Relaxed structures: Fm-3m Cu(100) on Pmmn CuTe(001)

8 cells of Cu(100) on 4 of CuTe(001), with [01-1] along [110]; the film is strained by +2.0% and −2.1% in the plane and +0.2% along its normal. The learned potential PET-MAD placed the film on the substrate, for up to three pairs of terminations. DFT then relaxed up to 6 Å on each side of the interface, with the rest of the substrate held and the rest of the film rigid, and the same atoms of each slab alone.

The interface (Cu72Te16), relaxed in r2SCAN+rVV10:
88
Lattice="3.1949 3.9844 0 -6.3897 7.9688 0 0 0 38.4" pbc="T T F"
Te -1.6 3.971 7.457
Te 1.595 3.972 7.457
Te -4.795 7.956 7.457
Te -1.6 7.956 7.457
Cu -1.596 5.963 9.12
Cu 1.599 5.963 9.12
Cu -4.791 9.947 9.12
Cu -1.596 9.947 9.12
Cu 0.006 3.976 9.638
Cu -3.189 7.96 9.638
Cu 0.006 7.96 9.638
Cu -3.189 11.945 9.638
Te -0.003 1.985 11.292
Te -3.198 5.969 11.292
Te -0.003 5.969 11.292
Te -3.198 9.953 11.292
Te -1.577 3.914 14.317
Te -1.576 8.024 14.303
Te -4.765 8.034 14.449
Te 1.619 3.926 14.459
Cu -1.57 5.972 15.798
Cu -4.701 6 15.972
Cu 1.538 5.95 16.002
Cu -4.75 9.962 16.169
Cu -3.185 3.979 16.445
Cu -0.078 3.928 16.514
Cu -3.061 8.017 16.508
Cu -6.356 7.976 16.565
Te -3.071 5.976 18.127
Te -0.09 5.969 18.151
Te -0.075 1.969 18.338
Te -3.046 9.989 18.333
Cu 1.286 5.555 20.446
Cu -4.367 6.459 20.449
Cu -6.337 7.991 20.408
Cu -4.742 9.986 20.44
Cu -0.312 3.587 20.473
Cu -2.345 5.012 20.52
Cu -0.722 7.027 20.522
Cu -2.771 8.426 20.483
Cu -0.13 1.776 22.223
Cu -2.11 3.288 22.25
Cu 1.475 3.786 22.214
Cu -0.525 5.266 22.247
Cu -4.561 8.225 22.216
Cu -2.954 10.238 22.224
Cu -2.549 6.756 22.251
Cu -0.963 8.737 22.253
Cu -0.325 3.521 24.033
Cu -2.338 5.017 24.035
Cu 1.265 5.518 24.025
Cu -4.343 6.5 24.028
Cu -0.736 7.003 24.035
Cu -6.334 8 24.033
Cu -2.753 8.498 24.034
Cu -4.735 9.992 24.011
Cu -0.141 1.776 25.818
Cu -2.138 3.27 25.818
Cu 1.456 3.768 25.818
Cu -0.54 5.262 25.818
Cu -2.537 6.756 25.818
Cu -4.534 8.25 25.818
Cu -0.94 8.748 25.818
Cu -2.937 10.242 25.818
Cu -0.341 3.519 27.575
Cu -2.337 5.013 27.575
Cu 1.257 5.512 27.575
Cu -4.334 6.508 27.575
Cu -0.74 7.006 27.575
Cu -6.331 8.002 27.575
Cu -2.737 8.5 27.575
Cu -4.734 9.994 27.575
Cu -0.144 1.775 29.355
Cu -2.141 3.269 29.355
Cu 1.453 3.767 29.355
Cu -0.543 5.261 29.355
Cu -2.54 6.755 29.355
Cu -4.537 8.25 29.355
Cu -0.943 8.748 29.355
Cu -2.939 10.242 29.355
Cu -0.343 3.517 31.076
Cu -2.34 5.011 31.076
Cu 1.254 5.51 31.076
Cu -4.337 6.506 31.076
Cu -0.743 7.004 31.076
Cu -6.334 8 31.076
Cu -2.74 8.498 31.076
Cu -4.736 9.992 31.076

The strained slab of Fm-3m Cu(100) alone (Cu56), relaxed in r2SCAN+rVV10:
56
Lattice="3.1949 3.9844 0 -6.3897 7.9688 0 0 0 24" pbc="T T F"
Cu -0.331 3.52 6.704
Cu -2.327 5.015 6.704
Cu 1.266 5.511 6.704
Cu -4.323 6.511 6.704
Cu -0.729 7.007 6.704
Cu -6.322 8.002 6.704
Cu -2.725 8.503 6.704
Cu -4.725 9.994 6.704
Cu -0.131 1.777 8.433
Cu -2.128 3.271 8.432
Cu 1.466 3.769 8.433
Cu -0.531 5.264 8.432
Cu -2.526 6.759 8.432
Cu -4.523 8.252 8.432
Cu -0.929 8.751 8.432
Cu -2.926 10.244 8.432
Cu -0.331 3.521 10.218
Cu -2.327 5.015 10.218
Cu 1.267 5.513 10.218
Cu -4.323 6.509 10.218
Cu -0.729 7.007 10.218
Cu -6.321 8.003 10.218
Cu -2.726 8.502 10.218
Cu -4.723 9.995 10.218
Cu -0.13 1.777 12.001
Cu -2.127 3.272 12.001
Cu 1.468 3.77 12.001
Cu -0.529 5.264 12.001
Cu -2.526 6.758 12.001
Cu -4.523 8.252 12.001
Cu -0.929 8.75 12.001
Cu -2.925 10.244 12.001
Cu -0.329 3.521 13.758
Cu -2.326 5.015 13.758
Cu 1.268 5.513 13.758
Cu -4.323 6.509 13.758
Cu -0.729 7.008 13.758
Cu -6.32 8.004 13.758
Cu -2.725 8.502 13.758
Cu -4.722 9.996 13.758
Cu -0.133 1.777 15.539
Cu -2.129 3.271 15.539
Cu 1.465 3.769 15.539
Cu -0.532 5.263 15.539
Cu -2.529 6.757 15.539
Cu -4.526 8.251 15.539
Cu -0.931 8.749 15.539
Cu -2.928 10.244 15.539
Cu -0.332 3.519 17.26
Cu -2.329 5.013 17.26
Cu 1.265 5.511 17.26
Cu -4.326 6.507 17.26
Cu -0.732 7.006 17.26
Cu -6.323 8.002 17.26
Cu -2.728 8.5 17.26
Cu -4.725 9.994 17.26
